Relaxed surfaces of Rb7SrGdCe3S12 (P2)

Miller indices refer to the conventional cell with roughly a = 7.4 Å, b = 12.7 Å, c = 8.0 Å, beta = 108.2°. A slab's termination, or an adsorbate's site, needn't be the most stable one. Unless it was free, the lattice is the bulk crystal's, which may come from another functional.

A (131) slab (12 Ce, 4 Gd, 28 Rb, 48 S and 4 Sr atoms, net moment 28 μB), relaxed in r2SCAN+rVV10 with the first 48 atoms held:
96
Lattice="12.3716 0 0 4.9892 18.5037 0 0 0 25.838" pbc="T T F"
S 13.901 12.635 11.031
S 4.802 16.142 11.029
S 5.295 3.541 11.128
S 8.346 6.88 11.126
Rb 5.787 0.311 11.339
Rb 14.467 9.505 11.277
S 11.052 9.898 11.318
S 8.449 12.34 11.309
Ce 11.973 0.406 11.44
Gd 2.495 3.44 11.387
Sr 5.388 6.514 11.377
Rb 11.574 6.506 11.367
Ce 8.282 9.593 11.371
Ce 11.175 12.698 11.394
Rb 7.883 15.818 11.432
Rb 14.068 15.805 11.418
S 2.315 0.681 11.505
S 12.066 3.175 11.473
Rb 8.68 3.574 11.529
Rb 4.989 12.768 11.467
S 9.259 0.455 11.719
S 2.43 6.242 11.726
S 5.511 9.522 11.673
S 10.963 15.396 11.731
S 8.114 9.368 14.109
S 11.387 12.875 14.107
S 11.879 0.274 14.206
S 2.559 3.613 14.204
Rb 5.787 3.239 14.446
Rb 8.68 6.238 14.356
Ce 2.495 6.326 14.45
S 5.265 6.632 14.397
S 2.662 9.073 14.388
Rb 4.989 15.548 14.418
Gd 9.079 0.173 14.465
Sr 11.973 3.248 14.455
Ce 5.388 9.431 14.472
Rb 11.574 9.501 14.546
Rb 8.282 12.538 14.496
Rb 14.467 12.552 14.511
Ce 11.175 15.643 14.518
Rb 2.893 0.307 14.608
S 13.889 15.918 14.583
S 11.268 18.412 14.551
S 9.015 2.975 14.805
S 12.096 6.256 14.751
S 5.176 12.13 14.809
S 8.461 15.692 14.797
Rb 2.516 0.542 8.017
S 14.097 10.229 7.974
S 14.249 15.518 8.044
S 7.166 15.817 8.025
S 5.628 1.078 8.097
Rb 2.099 6.784 8.113
S 11.028 6.839 8.105
Rb 7.891 12.714 8.062
Rb 8.722 0.579 8.228
Rb 11.638 3.577 8.184
Rb 5.013 9.736 8.172
Rb 10.735 16.048 8.211
S 8.181 3.944 8.306
S 4.414 13.114 8.307
S 5.558 6.427 8.369
Sr 11.198 9.713 8.374
Ce 14.097 12.83 8.411
Ce 4.627 15.895 8.441
Ce 5.463 3.643 8.489
Gd 8.375 6.649 8.49
S 2.74 3.703 8.645
S 8.237 9.462 8.637
S 11.332 12.767 8.611
S 11.796 0.092 8.684
S 2.238 6.109 17.194
S 5.561 9.657 17.154
S 9.109 0.407 17.334
S 11.061 15.53 17.257
Ce 8.995 3.085 17.413
Ce 11.888 6.168 17.389
Gd 8.247 15.52 17.411
Sr 6.11 0.014 17.477
S 11.768 3.399 17.508
Ce 5.39 12.48 17.451
S 5.502 15.17 17.541
S 9.173 5.811 17.604
Rb 2.884 2.954 17.728
S 6.385 2.996 17.745
Rb 5.715 6.261 17.679
Rb 8.623 9.347 17.742
Rb 11.555 12.347 17.706
Rb 4.998 18.472 17.659
S 11.712 8.7 17.779
Rb 14.464 15.591 17.81
Rb 14.844 9.293 17.9
S 15.202 12.461 17.867
S 8.074 12.723 17.854
S 8.251 18.154 17.92

A (131) slab (12 Ce, 4 Gd, 28 Rb, 48 S and 4 Sr atoms, net moment 30 μB), relaxed in r2SCAN+rVV10 with the first 24 atoms held:
96
Lattice="12.3716 0 0 4.9892 18.5037 0 0 0 28.2118" pbc="T T F"
S 8.114 9.368 14.107
S 11.387 12.875 14.105
S 11.879 0.274 14.204
S 2.559 3.613 14.202
Rb 5.787 3.239 14.444
Rb 8.68 6.238 14.353
Ce 2.495 6.326 14.448
S 5.265 6.632 14.395
S 2.662 9.073 14.385
Rb 4.989 15.548 14.416
Gd 9.079 0.173 14.463
Sr 11.973 3.248 14.453
Ce 5.388 9.431 14.47
Rb 11.574 9.501 14.544
Rb 8.282 12.538 14.494
Rb 14.467 12.552 14.508
Ce 11.175 15.643 14.516
S 11.268 18.412 14.549
Rb 2.893 0.307 14.605
S 13.889 15.918 14.581
S 12.096 6.256 14.749
S 9.015 2.975 14.803
S 5.176 12.13 14.807
S 8.461 15.692 14.795
Rb 2.462 0.488 8.047
S 14.123 10.161 7.985
Rb 7.879 12.665 8.031
S 7.2 15.834 8.041
S 8.064 3.842 8.147
S 14.257 15.558 8.053
Rb 11.617 3.535 8.155
Rb 2.04 6.798 8.16
S 11.039 6.756 8.153
Rb 5.034 9.854 8.2
Rb 10.726 15.682 8.306
Rb 8.747 0.436 8.399
S 5.538 6.643 8.44
Sr 11.231 9.671 8.409
S 4.474 13.139 8.359
S 2.734 3.615 8.539
Ce 5.4 4.045 8.548
Ce 14.111 12.777 8.492
Ce 4.627 15.849 8.523
Gd 8.426 6.671 8.57
S 8.27 9.398 8.581
S 11.329 12.662 8.583
S 11.793 0.08 8.663
S 13.931 12.627 11.134
S 4.758 16.114 11.149
S 5.34 3.589 11.171
S 8.33 6.805 11.199
S 8.404 12.365 11.237
S 2.383 0.673 11.346
Rb 14.473 9.476 11.252
S 11.052 9.876 11.345
Ce 11.996 0.402 11.436
S 12.084 3.18 11.442
Gd 2.48 3.43 11.366
Rb 8.735 3.553 11.437
Rb 11.598 6.521 11.41
Ce 8.271 9.631 11.373
Ce 11.144 12.687 11.398
Rb 7.85 15.764 11.432
Rb 14.025 15.803 11.381
Rb 5.767 0.301 11.486
Sr 5.357 6.615 11.451
Rb 5.012 12.758 11.54
S 9.227 0.453 11.696
S 2.433 6.215 11.671
S 5.49 9.554 11.66
S 10.938 15.446 11.681
S 2.276 6.09 17.169
S 5.594 9.647 17.164
S 11.061 15.548 17.248
S 9.106 0.39 17.314
Ce 9.001 3.078 17.412
Ce 11.918 6.107 17.45
Ce 5.4 12.46 17.449
Gd 8.242 15.514 17.41
Sr 6.11 0.017 17.484
S 11.78 3.351 17.502
S 11.733 8.897 17.517
S 5.505 15.158 17.536
S 9.184 5.786 17.59
S 6.388 2.986 17.74
Rb 5.731 6.247 17.662
Rb 11.558 12.41 17.703
Rb 4.994 18.459 17.681
Rb 2.892 2.95 17.768
Rb 14.477 15.57 17.805
S 15.216 12.429 17.88
S 8.086 12.72 17.872
S 8.248 18.153 17.904
Rb 2.512 9.237 18.063
Rb 8.612 9.29 18.098
S 11.845 8.061 19.408

A (10-1) slab (6 Ce, 2 Gd, 14 Rb, 24 S and 2 Sr atoms, net moment 14 μB), relaxed in r2SCAN+rVV10 with the first 24 atoms held:
48
Lattice="9.0128 0 0 0 12.6905 0 0 0 25.8049" pbc="T T F"
S 6.498 2.251 11.096
S 6.488 10.442 11.125
S 1.197 6.321 11.337
Ce 8.465 4.225 11.395
Rb 3.959 4.327 11.395
Rb 3.959 8.381 11.395
Ce 8.465 8.519 11.395
Rb 3.959 12.65 11.395
Sr 8.465 12.663 11.395
S 6.721 6.321 11.452
S 1.42 2.251 11.693
S 1.429 10.442 11.664
S 8.426 3.918 14.128
S 8.38 8.756 14.112
S 8.64 0.04 14.38
Rb 5.938 1.951 14.475
Ce 1.432 2.08 14.475
Rb 1.432 6.374 14.475
Rb 5.938 6.393 14.475
Gd 1.432 10.561 14.475
Rb 5.938 10.757 14.475
S 3.237 0.04 14.571
S 3.451 3.918 14.823
S 3.496 8.756 14.839
Rb 6.458 6.372 7.944
Rb 1.934 1.955 8.121
S 4.523 3.822 8.127
Rb 1.988 6.411 8.121
S 4.441 8.824 8.122
Rb 1.929 10.749 8.134
S 4.655 0.03 8.236
S 8.229 0.036 8.374
Ce 6.391 2.06 8.444
Gd 6.377 10.568 8.501
S 8.452 3.915 8.712
S 8.481 8.764 8.722
S 1.511 2.274 17.281
S 1.521 10.416 17.33
Ce 3.5 4.225 17.433
Ce 3.484 8.504 17.421
Sr 3.466 12.686 17.477
Rb 7.969 4.319 17.6
S 5.228 6.36 17.624
Rb 7.977 8.391 17.56
Rb 7.962 12.675 17.715
S 5.294 2.317 17.836
S 1.768 6.352 17.806
S 5.299 10.385 17.83

A (001) slab (6 Ce, 2 Gd, 14 Rb, 24 S and 2 Sr atoms, net moment 14 μB), relaxed in r2SCAN+rVV10 with the first 18 atoms held:
48
Lattice="7.3237 0 0 0 12.6905 0 0 0 31.0652" pbc="T T F"
S 3.33 6.369 13.24
S 3.751 10.44 13.235
S 7.154 12.651 13.208
S 3.731 2.248 13.259
S 0.196 3.935 13.281
S 0.158 8.772 13.252
Rb 4.872 0.041 15.533
Rb 1.21 1.934 15.533
Rb 4.872 4.309 15.533
Rb 1.21 6.297 15.533
Rb 4.872 8.364 15.533
Rb 1.21 10.74 15.533
S 6.013 2.248 17.806
S 2.224 3.935 17.784
S 6.414 6.369 17.825
S 2.262 8.772 17.813
S 5.993 10.44 17.83
S 2.59 12.651 17.857
Rb 3.383 11.11 8.25
Rb 7.299 4.138 8.333
Rb 4.072 6.405 8.364
S 4.691 3.895 10.136
S 1.586 6.307 10.144
S 4.626 8.868 10.158
S 1.17 2.223 10.297
S 1.106 10.4 10.287
S 5.067 12.664 10.298
Gd 6.107 2.099 11.742
Rb 6.117 6.354 11.726
Ce 2.403 8.476 11.739
Ce 6.098 10.637 11.712
Sr 2.439 0.025 11.753
Ce 2.446 4.147 11.752
Gd 3.649 2.143 19.307
Ce 7.299 4.189 19.333
Ce 7.293 8.45 19.344
Ce 3.673 10.613 19.31
Sr 7.304 12.688 19.317
Rb 3.627 6.324 19.375
S 4.73 0.006 20.841
S 5.051 3.941 20.81
S 5.074 8.897 20.84
S 1.281 2.212 20.875
S 0.709 6.354 20.858
S 1.372 10.373 20.865
Rb 2.705 7.914 22.629
Rb 6.162 2.08 22.84
Rb 2.347 12.633 22.769
